Relaxed surfaces of Sn5ZrZnO13 (C2/m)

Miller indices refer to the conventional cell with roughly a = 25.4 Å, b = 3.2 Å, c = 15.0 Å, beta = 125.6°. A slab's termination, or an adsorbate's site, needn't be the most stable one. Unless it was free, the lattice is the bulk crystal's, which may come from another functional.

A (100) slab (26 O, 10 Sn, 2 Zn and 2 Zr atoms), relaxed in r2SCAN:
40
Lattice="3.2139 0 0 0 15.2676 0 0 0 24.9458" pbc="T T F"
O 1.607 1.983 7.25
O 0 4.776 7.773
Sn 0 2.867 7.889
O 0 13.668 8.221
O 1.607 7.165 8.74
Zn 1.607 9.034 8.862
O 0 9.962 9.04
Zr 0 6.029 9.356
Sn 1.607 13.799 9.406
O 0 2.507 9.872
O 1.607 4.898 10.179
O 1.607 12 10.341
O 0 14.54 10.606
Sn 0 10.798 10.878
Sn 1.607 3.125 11.119
O 0 7.118 11.284
O 1.607 9.575 11.437
O 1.607 1.281 11.94
O 0 3.678 12.264
Sn 0 0.084 12.473
Sn 1.607 7.718 12.473
O 0 11.758 12.682
O 1.607 14.155 13.006
O 1.607 5.861 13.508
O 0 8.318 13.662
Sn 1.607 12.311 13.827
Sn 0 4.638 14.068
O 0 0.896 14.339
O 1.607 3.436 14.605
O 1.607 10.538 14.767
O 0 12.929 15.074
Sn 1.607 1.638 15.539
Zr 0 9.407 15.589
O 0 5.475 15.906
Zn 1.607 6.402 16.084
O 1.607 8.271 16.206
O 0 1.768 16.724
Sn 0 12.569 17.057
O 0 10.66 17.173
O 1.607 13.454 17.695

A (10-1) slab (52 O, 20 Sn, 4 Zn and 4 Zr atoms), relaxed in r2SCAN:
80
Lattice="3.2139 0 0 0 20.5392 0 0 0 31.028" pbc="T T F"
O 0 18.752 7.566
O 0 9.668 7.837
Sn 1.607 8.722 8.586
Sn 1.607 18.905 8.737
O 0 2.166 8.952
O 0 7.389 8.974
O 1.607 4.836 9.14
O 0 14.345 9.72
O 1.607 17.119 9.664
Zr 1.607 2.817 9.868
O 0 19.659 9.954
Sn 0 5.688 10.141
Zn 0 16.313 10.159
O 1.607 9.564 10.449
Sn 1.607 13.217 10.35
O 0 11.922 10.544
O 0 3.844 11.128
O 1.607 6.445 11.223
O 1.607 1.21 11.287
Sn 0 10.098 11.639
Sn 0 0.027 11.758
O 1.607 14.012 12.167
O 0 16.503 12.284
O 1.607 19.247 12.287
O 0 8.379 12.653
O 1.607 10.873 12.719
Zn 0 3.965 13.145
Sn 1.607 7.1 13.177
Zr 1.607 17.54 13.307
Sn 0 14.627 13.382
O 0 5.909 13.572
O 0 0.663 13.701
O 1.607 3.171 13.808
O 0 12.795 14.225
O 1.607 15.505 14.279
O 0 18.046 14.486
Sn 1.607 11.517 14.679
Sn 1.607 1.462 14.792
O 1.607 8.006 15.024
O 0 10.378 15.205
O 1.607 20.117 15.823
O 0 1.95 16.004
Sn 0 8.494 16.236
Sn 0 18.978 16.349
O 1.607 12.45 16.542
O 0 14.99 16.749
O 1.607 17.7 16.803
O 0 6.785 17.22
O 1.607 9.293 17.327
O 1.607 4.047 17.456
Sn 1.607 15.868 17.646
Zr 0 12.955 17.721
Sn 0 2.856 17.851
Zn 1.607 5.992 17.883
O 0 19.622 18.309
O 1.607 1.577 18.375
O 0 11.248 18.741
O 1.607 13.992 18.744
O 0 16.483 18.861
Sn 1.607 9.93 19.27
Sn 1.607 20.397 19.389
O 0 8.746 19.741
O 0 3.511 19.805
O 1.607 6.112 19.9
O 1.607 18.573 20.484
O 0 0.392 20.579
Sn 0 17.278 20.678
Sn 1.607 4.268 20.887
Zn 1.607 14.183 20.869
O 1.607 10.837 21.074
Zr 0 7.139 21.16
O 1.607 16.15 21.308
O 0 13.377 21.364
O 0 5.12 21.888
O 1.607 2.567 22.054
O 1.607 7.791 22.076
Sn 0 11.59 22.291
Sn 0 1.234 22.442
O 1.607 0.288 23.191
O 1.607 11.743 23.462

A (30-2) slab (78 O, 30 Sn, 6 Zn and 6 Zr atoms), relaxed in r2SCAN with the first 46 atoms held:
120
Lattice="3.2139 0 0 0 43.9412 0 0 0 26.0223" pbc="T T F"
O 0 43.87 10.976
O 1.607 37.737 11.068
O 1.607 9.126 11.169
O 0 3.215 11.285
O 0 18.545 11.386
O 1.607 12.412 11.478
O 0 21.784 11.707
O 1.607 31.137 11.931
O 0 40.08 12.12
Zn 1.607 15.672 12.44
Sn 0 37.902 12.351
O 1.607 5.527 12.464
O 0 14.678 12.492
Zr 1.607 3.372 12.575
Sn 0 25.313 12.565
O 1.607 26.605 12.593
O 1.607 23.984 12.681
O 0 35.91 12.747
Sn 0 12.707 12.787
Sn 1.607 34.579 12.786
O 0 33.306 12.942
Sn 0 0 13.011
O 1.607 1.34 12.973
Sn 1.607 21.971 13.011
O 1.607 42.601 13.049
O 0 10.635 13.08
Sn 1.607 9.363 13.236
Sn 0 31.234 13.236
O 0 8.032 13.275
O 1.607 19.957 13.341
O 1.607 17.337 13.43
Zr 1.607 40.57 13.447
Sn 0 18.628 13.457
O 0 29.264 13.53
Zn 1.607 28.27 13.583
O 1.607 38.414 13.558
Sn 0 6.039 13.671
O 0 3.861 13.902
O 1.607 12.804 14.091
O 0 22.157 14.315
O 1.607 31.529 14.544
O 0 25.396 14.636
O 0 40.726 14.737
O 1.607 34.815 14.854
O 0 0.071 15.046
O 1.607 6.204 14.954
O 0 6.106 7.141
O 1.607 15.463 7.708
O 0 24.717 7.956
O 1.607 34.095 8.142
Sn 1.607 6.344 8.282
O 0 43.474 8.385
O 1.607 8.521 8.554
Zr 0 15.661 8.802
O 1.607 4.286 8.887
O 0 17.813 8.868
O 0 36.424 8.872
O 0 38.981 8.894
Sn 1.607 24.954 9.098
O 1.607 27.025 9.057
Sn 1.607 37.703 9.069
O 1.607 1.784 9.206
O 0 13.507 9.211
Sn 0 3.034 9.262
O 0 10.948 9.291
O 1.607 22.762 9.349
Zn 0 27.808 9.349
Sn 0 34.323 9.285
Sn 1.607 12.217 9.502
O 1.607 20.245 9.58
O 0 32.224 9.645
Sn 1.607 43.553 9.551
O 0 6.701 9.718
Sn 0 21.577 9.727
O 0 29.712 9.686
Zr 0 8.727 9.826
Sn 1.607 31.005 9.941
Zn 0 40.691 9.976
O 1.607 41.551 9.994
Sn 1.607 18.207 10.116
O 1.607 16.136 10.364
O 0 25.071 10.547
O 1.607 34.514 10.728
O 1.607 9.427 15.294
O 0 18.871 15.475
O 1.607 27.805 15.659
Sn 1.607 25.734 15.906
O 1.607 2.39 16.028
Zn 0 3.25 16.047
Sn 1.607 12.936 16.081
Zr 0 35.214 16.196
O 0 14.229 16.336
Sn 0 22.364 16.296
O 0 37.24 16.304
O 0 11.717 16.378
O 1.607 23.696 16.443
Sn 1.607 0.388 16.472
Sn 1.607 31.724 16.52
Sn 0 9.618 16.737
Zn 0 16.134 16.673
O 1.607 21.179 16.674
O 0 32.993 16.732
O 0 30.434 16.811
Sn 0 40.908 16.761
O 1.607 42.158 16.816
Sn 1.607 18.987 16.924
Sn 1.607 6.238 16.953
O 1.607 16.916 16.966
O 0 4.96 17.128
O 1.607 39.655 17.136
O 0 7.517 17.15
O 0 26.128 17.154
Zr 0 28.28 17.221
O 1.607 35.42 17.468
O 0 0.468 17.638
Sn 1.607 37.598 17.741
O 1.607 9.846 17.88
O 0 19.224 18.066
O 1.607 28.479 18.314
O 0 37.836 18.881

A (40-3) slab (78 O, 30 Sn, 6 Zn and 6 Zr atoms), relaxed in r2SCAN with the first 64 atoms held:
120
Lattice="3.2139 0 0 1.607 31.8012 0 0 0 31.5023" pbc="T T F"
Zn 3.214 16.293 11.902
Sn 3.214 9.969 12.041
Zn 3.214 3.646 12.179
O 1.607 2.664 12.343
O 3.214 22.939 12.43
O 3.214 19.639 12.492
O 3.214 8.006 12.594
Sn 1.607 0.739 12.857
Sn 1.607 6.698 12.859
O 3.214 5.412 12.976
O 1.607 10.301 13.315
O 1.607 13.555 13.271
O 1.607 25.37 13.342
O 3.214 30.514 13.381
Zr 1.607 23.24 13.694
Sn 1.607 29.267 13.678
O 3.214 27.949 13.867
O 3.214 0.982 14.142
O 3.214 16.002 14.053
O 1.607 21.266 14.318
Sn 3.214 13.863 14.527
Sn 3.214 19.939 14.506
Sn 3.214 26.014 14.484
O 1.607 18.611 14.694
O 1.607 7.094 14.869
O 3.214 23.875 14.958
O 3.214 11.928 15.144
Sn 1.607 10.61 15.333
Zr 1.607 16.637 15.317
O 3.214 9.363 15.631
O 1.607 14.508 15.669
O 1.607 26.322 15.74
O 1.607 29.576 15.696
O 1.607 2.665 16.035
Sn 3.214 1.378 16.153
Sn 3.214 7.337 16.154
O 1.607 0.07 16.417
O 3.214 20.238 16.52
O 3.214 16.938 16.581
O 3.214 5.412 16.668
Zn 1.607 4.43 16.832
Sn 3.214 29.908 16.971
Zn 3.214 23.585 17.11
O 1.607 22.603 17.273
O 1.607 7.777 17.422
O 1.607 11.077 17.36
O 3.214 27.944 17.525
Sn 1.607 20.678 17.787
Sn 1.607 26.637 17.789
O 3.214 25.35 17.907
O 3.214 1.693 18.201
O 1.607 30.24 18.246
O 3.214 13.507 18.272
O 1.607 18.652 18.311
Zr 3.214 11.377 18.624
Sn 3.214 17.405 18.609
O 1.607 16.087 18.797
O 1.607 4.14 18.984
O 3.214 20.92 19.072
O 3.214 9.403 19.248
Sn 1.607 8.076 19.436
Sn 1.607 14.151 19.414
Sn 1.607 2.001 19.458
O 3.214 6.749 19.624
O 3.214 2.916 7.521
O 3.214 25.309 8.028
O 3.214 10.37 8.27
O 1.607 5.388 8.391
Zr 1.607 3.246 8.586
Sn 1.607 9.261 8.77
O 3.214 7.889 8.862
Sn 1.607 25.721 9.124
O 1.607 27.895 9.138
O 1.607 1.132 9.218
Sn 3.214 5.937 9.581
O 3.214 30.393 9.593
Sn 1.607 31.695 9.664
O 1.607 23.702 9.941
O 3.214 18.874 9.979
O 3.214 3.907 10.069
Sn 3.214 22.515 10.437
Zr 3.214 28.273 10.379
O 1.607 21.243 10.537
O 3.214 26.227 10.503
O 1.607 6.432 10.808
O 1.607 9.717 10.771
O 3.214 14.491 10.955
Sn 1.607 19.125 11.112
Sn 1.607 13.262 11.288
O 3.214 11.958 11.352
O 3.214 0.278 11.603
O 1.607 28.789 11.673
O 1.607 17.172 11.809
O 1.607 27.023 19.785
O 1.607 12.056 19.92
O 1.607 0.054 20.216
Sn 1.607 30.539 20.207
Zr 3.214 4.772 20.416
O 3.214 2.539 20.636
O 3.214 17.66 20.647
O 3.214 14.472 20.689
O 3.214 29.397 20.705
Sn 3.214 21.238 21.041
O 1.607 22.533 21.165
Sn 3.214 27.3 21.217
Zn 1.607 24.467 21.262
O 1.607 8.463 21.426
O 1.607 20.043 21.45
O 1.607 5.088 21.514
O 3.214 25.245 21.485
Zn 1.607 11.63 22.055
Sn 1.607 18.024 22.066
O 1.607 27.629 22.334
O 3.214 10.776 22.377
Sn 3.214 14.699 22.671
O 1.607 15.987 22.74
Sn 3.214 8.795 22.797
O 1.607 13.44 22.963
O 3.214 18.366 23.175
O 1.607 8.651 23.974
